Relaxed crystal structures

TaSe2 (P63/mmc), relaxed in rev-vdW-DF2:
{"group": "P6_3/mmc", "cell": {"a": 3.447, "c": 12.967}, "sites": [["Ta", "2c", "1/3", "2/3", 0.25], ["Se", "4f", "1/3", "2/3", 0.6203]]}

Re2N (P63/mmc), relaxed in rev-vdW-DF2:
{"group": "P6_3/mmc", "cell": {"a": 2.844, "c": 9.844}, "sites": [["Re", "4f", "1/3", "2/3", 0.6056], ["N", "2c", "1/3", "2/3", 0.25]]}

Ir2B (P63/mmc), relaxed in rev-vdW-DF2:
{"group": "P6_3/mmc", "cell": {"a": 2.769, "c": 10.775}, "sites": [["Ir", "4f", "1/3", "2/3", 0.6117], ["B", "2c", "1/3", "2/3", 0.25]]}

Pt2B (P63/mmc), relaxed in rev-vdW-DF2:
{"group": "P6_3/mmc", "cell": {"a": 2.928, "c": 10.386}, "sites": [["Pt", "4f", "1/3", "2/3", 0.6156], ["B", "2c", "1/3", "2/3", 0.25]]}

Re2C (P63/mmc), relaxed in rev-vdW-DF2:
{"group": "P6_3/mmc", "cell": {"a": 2.85, "c": 9.879}, "sites": [["Re", "4f", "1/3", "2/3", 0.6083], ["C", "2c", "1/3", "2/3", 0.25]]}

ReOsC (P63mc), relaxed in rev-vdW-DF2:
{"group": "P6_3mc", "cell": {"a": 2.858, "c": 9.76}, "sites": [["Re", "2b", "1/3", "2/3", 0.608], ["Os", "2b", "1/3", "2/3", 0.891], ["C", "2b", "1/3", "2/3", 0.246]]}

OsB2 (P63/mmc), relaxed in rev-vdW-DF2:
{"group": "P6_3/mmc", "cell": {"a": 2.931, "c": 7.329}, "sites": [["Os", "2c", "1/3", "2/3", 0.25], ["B", "4f", "1/3", "2/3", 0.5524]]}

MgPb2 (P63/mmc), relaxed in rev-vdW-DF2:
{"group": "P6_3/mmc", "cell": {"a": 3.483, "c": 16.239}, "sites": [["Mg", "2c", "1/3", "2/3", 0.25], ["Pb", "4f", "1/3", "2/3", 0.5937]]}

ReB2 (P63/mmc), relaxed in rev-vdW-DF2:
{"group": "P6_3/mmc", "cell": {"a": 2.904, "c": 7.49}, "sites": [["Re", "2c", "1/3", "2/3", 0.25], ["B", "4f", "1/3", "2/3", 0.5478]]}

Tc2N (P63/mmc), relaxed in rev-vdW-DF2:
{"group": "P6_3/mmc", "cell": {"a": 2.823, "c": 9.704}, "sites": [["Tc", "4f", "1/3", "2/3", 0.6077], ["N", "2c", "1/3", "2/3", 0.25]]}

Pt2B (Pnnm), relaxed in rev-vdW-DF2:
{"group": "Pnnm", "cell": {"a": 4.254, "b": 5.643, "c": 3.288}, "sites": [["Pt", "4g", 0.2512, 0.3358, 0], ["B", "2a", 0, 0, 0]]}
